Relaxed surfaces of Bi2Ti2O7 (Fd-3m)

Miller indices refer to the conventional cell with roughly a = 10.3 Å. A slab's termination, or an adsorbate's site, needn't be the most stable one. Unless it was free, the lattice is the bulk crystal's, which may come from another functional.

A (210) slab (20 Bi, 70 O and 20 Ti atoms), relaxed in r2SCAN with the first 41 atoms held:
110
Lattice="10.3212 0 0 -5.1606 11.5395 0 0 0 27.3935" pbc="T T F"
O 6.451 5.667 11.626
O 3.87 4.956 11.863
Ti 2.58 3.462 11.966
Bi 7.741 3.462 11.966
Bi 0 9.232 11.966
Ti 5.161 9.232 11.966
O 1.29 1.968 12.069
O 9.031 1.257 12.306
O -1.82 7.501 12.543
O 1.29 7.501 12.543
O 4.4 7.501 12.543
O 3.87 2.205 12.78
O 6.451 1.494 13.017
Bi 2.58 0 13.12
Ti 7.741 0 13.12
Bi 0 5.77 13.12
Ti 5.161 5.77 13.12
O 3.87 10.046 13.223
O -3.87 9.335 13.46
O -1.29 4.039 13.697
O 1.82 4.039 13.697
O 5.921 4.039 13.697
O 1.29 10.283 13.934
O -1.29 9.572 14.171
Bi 0 2.308 14.274
Ti 5.161 2.308 14.274
Ti -2.58 8.078 14.274
Bi 2.58 8.078 14.274
O 6.451 6.584 14.377
O 3.87 5.873 14.614
O 1.29 0.577 14.851
O 4.4 0.577 14.851
O 8.501 0.577 14.851
O -1.29 6.821 15.088
O 1.29 6.11 15.325
Ti 2.58 4.616 15.428
Bi 7.741 4.616 15.428
Ti 0 10.386 15.428
Bi 5.161 10.386 15.428
O 3.87 3.122 15.531
O 6.451 2.411 15.768
O -0.878 9.064 7.543
O 3.315 1.225 7.721
Bi 9.977 0.164 7.758
O -3.893 10.332 7.824
O 3.571 9.951 7.968
O 1.197 3.725 8.453
Bi -1.904 10.729 8.548
O -0.044 6.141 8.73
Ti -0.096 7.947 8.725
Ti 2.341 2.342 8.781
Bi 5.338 8.341 8.799
O 1.027 11.324 8.979
O 4.102 6.582 9.075
O 7.043 6.281 9.166
O 1.14 1.09 9.33
Ti 2.454 10.368 9.475
O 1.43 8.634 9.589
O 9.006 0.281 9.668
Ti 0.106 4.518 9.756
Bi 5.474 4.827 9.753
O -1.219 8.224 10.134
O 3.292 2.834 10.235
O 6.562 2.979 10.183
O -0.721 2.968 10.354
O 3.9 9.053 10.458
Bi 5.486 1.033 10.738
Ti -2.513 6.883 10.733
Bi 2.841 6.988 10.748
O 6.4 8.333 10.765
Ti -0.056 1.12 10.905
O 1.316 4.756 11.131
O -1.277 5.414 11.097
O 1.882 10.941 11.396
O -1.24 11.021 11.361
O -4.546 10.988 11.541
O -3.434 8.781 16.043
O 0.802 8.637 16.061
O 1.392 3.277 16.277
O 3.671 8.748 16.36
Bi 2.76 1.526 16.546
O 9.028 2.718 16.459
Ti 0.021 6.892 16.476
O 1.409 11.153 16.507
Ti 7.671 1.082 16.577
O -1.294 10.336 16.892
Bi 5.203 7.043 17.136
O 3.451 5.202 17.177
O -0.799 5.3 17.211
O 4.058 11.461 17.446
Ti -2.528 9.171 17.561
O 6.708 5.222 17.655
O -1.229 7.819 17.769
Bi 2.139 8.98 17.806
Bi 5.682 3.109 17.866
Ti -0.296 3.532 17.915
O 1.277 6.978 18.046
O 7.067 1.612 18.273
O -3.713 10.624 18.322
O 3.65 2.202 18.556
O 6.687 7.828 18.581
Ti 0.097 0.124 18.7
O 0.631 1.784 18.66
Ti 2.714 5.812 18.674
O 3.728 7.413 18.75
O 1.279 4.378 18.895
Bi -2.119 6.118 18.886
O -1.447 3.731 19.161
Bi 2.459 3.085 20.036
O 3.585 4.838 20.033
